Relaxed point defects in MgGeO3 (C2/c)

Each is one defect in a periodic cell, named by the atoms that it adds and removes. Nearby atoms may have rearranged, and its site needn't be the most stable one. Unless it was free, the lattice is the bulk crystal's, which may come from another functional.

One interstitial H atom (Ge16HMg16O48, charge +1), loosely relaxed in r2SCAN:
81
Lattice="-8.6202 0 -5.0909 0.9833 -8.9317 -5.0683 -0.9833 -8.9317 5.0683" pbc="T T T"
O -6.919 -5.096 -7.117
O -7.119 -11.171 -7.048
O -7.183 -8.132 -7
Ge -5.48 -8.228 -6.656
Mg -3.552 -11.022 -6.362
Ge -6.51 -12.505 -6.14
Ge -1.725 -8.095 -6.138
O -4.8 -12.591 -5.748
O -5.018 -9.605 -5.611
O -5.062 -6.802 -5.628
H -6.039 -6.642 -5.218
O -7.413 -12.741 -4.582
O -2.634 -8.294 -4.572
O -7.417 -6.59 -4.603
O -7.414 -3.773 -4.585
O -7.627 -15.579 -4.516
O -2.819 -11.124 -4.49
O -7.629 -9.71 -4.463
O -2.87 -5.292 -4.45
O -7.646 -0.785 -4.465
Ge -5.93 -9.788 -4.027
Mg -8.833 -8.101 -3.857
Mg -4.067 -12.577 -3.823
Mg 0.714 -8.102 -3.843
Mg -4.012 -6.877 -3.756
Mg -4.06 -3.643 -3.823
Ge -7.01 -14.237 -3.629
Ge -2.21 -9.78 -3.602
Ge -6.997 -5.218 -3.583
O -5.305 -14.207 -3.2
O -0.497 -9.716 -3.22
O -0.536 -6.652 -3.172
O -5.279 -5.267 -3.222
O -5.327 -2.201 -3.156
O -5.525 -17.252 -3.099
O -0.729 -12.729 -3.075
O -5.318 -11.129 -3.143
O -5.512 -8.287 -3.086
O -8.107 -11.183 -1.993
O -3.089 -9.553 -2.024
O -7.907 -5.067 -2.044
O -3.094 -0.648 -2.039
O -3.437 -15.708 -1.914
O -3.341 -12.581 -1.898
O -8.121 -8.099 -1.939
O -3.287 -6.72 -1.926
O -3.332 -3.666 -1.901
Ge -1.627 -12.53 -1.507
Ge -6.416 -8.066 -1.514
Ge -1.619 -3.598 -1.513
Mg 0.241 -15.453 -1.289
Mg -4.562 -14.164 -1.297
Mg -4.549 -10.993 -1.288
Mg 0.216 -9.743 -1.292
Mg 0.199 -6.499 -1.325
Mg -4.552 -5.273 -1.277
Ge -7.504 -12.523 -1.101
Ge -2.677 -8.073 -1.049
O -0.992 -17.037 -0.701
O -5.797 -12.604 -0.678
O -0.958 -8.097 -0.667
O -1.24 -14.032 -0.56
O -1.011 -11.191 -0.614
O -6.012 -9.569 -0.566
O -5.802 -6.731 -0.617
O -1.007 -2.251 -0.63
O -1.199 -5.079 -0.54
O -3.578 -8.282 0.516
O -3.803 -11.12 0.574
O -3.822 -5.267 0.656
Ge -2.132 -14.238 1.011
Ge -6.917 -9.816 0.982
Ge -2.105 -5.283 1.024
Mg -0.255 -11.313 1.242
Mg -5.047 -6.852 1.242
Mg -0.264 -2.362 1.242
Ge -3.173 -9.783 1.461
O -1.46 -9.719 1.845
O -1.414 -6.612 1.883
O -1.721 -12.755 1.978
Mg -0.742 -9.729 3.766

One interstitial H atom (Ge16HMg16O48, charge -1), loosely relaxed in r2SCAN:
81
Lattice="-8.6202 0 -5.0909 0.9833 -8.9317 -5.0683 -0.9833 -8.9317 5.0683" pbc="T T T"
Mg -7.857 -8.101 -8.899
O -6.865 -5.146 -7.1
O -7.071 -11.159 -6.961
O -7.139 -8.098 -6.961
Ge -5.433 -8.043 -6.55
Mg -3.588 -10.999 -6.349
Mg -8.366 -9.702 -6.33
Ge -6.477 -12.534 -6.108
Ge -1.733 -8.064 -6.101
Ge -6.529 -3.65 -6.137
O -4.774 -12.571 -5.702
O -5.008 -9.539 -5.593
O -4.787 -6.73 -5.64
O -7.6 -6.628 -4.555
O -7.623 -15.561 -4.533
O -7.368 -12.75 -4.547
O -2.678 -11.05 -4.486
O -2.596 -8.234 -4.489
O -7.382 -3.814 -4.538
O -7.608 -9.718 -4.42
O -2.808 -5.276 -4.411
O -7.613 -0.77 -4.422
Ge -5.902 -9.748 -4.029
Mg -4.001 -12.577 -3.816
Mg -8.83 -11.31 -3.837
Mg -4.011 -6.847 -3.756
Mg -4.099 -3.657 -3.819
Mg -8.751 -2.372 -3.723
Ge -6.959 -14.261 -3.613
Ge -6.992 -5.326 -3.605
Ge -2.189 -9.689 -3.496
O -5.25 -14.206 -3.208
O -5.261 -11.099 -3.165
O -0.463 -9.69 -3.15
O -0.529 -6.725 -3.185
O -5.286 -5.299 -3.189
O -5.525 -17.178 -3.061
O -0.679 -12.67 -3.099
O -5.512 -8.265 -3.055
O -5.339 -2.174 -3.143
O -3.099 -9.596 -1.954
O -7.869 -5.074 -2.028
O -3.282 -15.627 -1.909
O -3.309 -12.582 -1.912
O -8.203 -11.239 -1.905
O -8.112 -8.058 -1.911
O -3.439 -3.731 -1.889
Ge -1.686 -3.26 -1.903
O -3.203 -0.6 -1.919
O -3.332 -6.836 -1.835
Ge -1.591 -12.539 -1.531
Ge -6.406 -8.038 -1.484
Mg 0.22 -15.429 -1.334
Mg -4.54 -14.199 -1.271
Mg -4.557 -11.003 -1.284
Mg -9.33 -9.678 -1.283
Mg 0.157 -6.457 -1.316
Mg -4.518 -5.299 -1.251
Ge -2.734 -8.156 -0.868
O -0.983 -17.033 -0.68
O -5.797 -12.603 -0.693
O -0.978 -8.103 -0.659
O -1.196 -4.848 -0.718
O -1.203 -14.07 -0.637
O -0.964 -11.212 -0.618
O -6.039 -9.557 -0.562
O -5.787 -6.731 -0.548
O -1.074 -2.17 -0.376
H -2.011 -2.03 -0.045
O -3.859 -11.167 0.516
O -3.771 -5.238 0.65
O -3.555 -8.47 0.69
Ge -2.014 -5.161 0.861
Ge -2.053 -14.296 0.967
Ge -6.876 -9.737 1.041
Mg -0.249 -8.059 1.241
Mg -4.921 -6.898 1.288
Ge -3.079 -10.157 1.735
O -1.416 -6.499 1.805
O -1.473 -12.882 1.86
O -1.353 -9.643 1.869
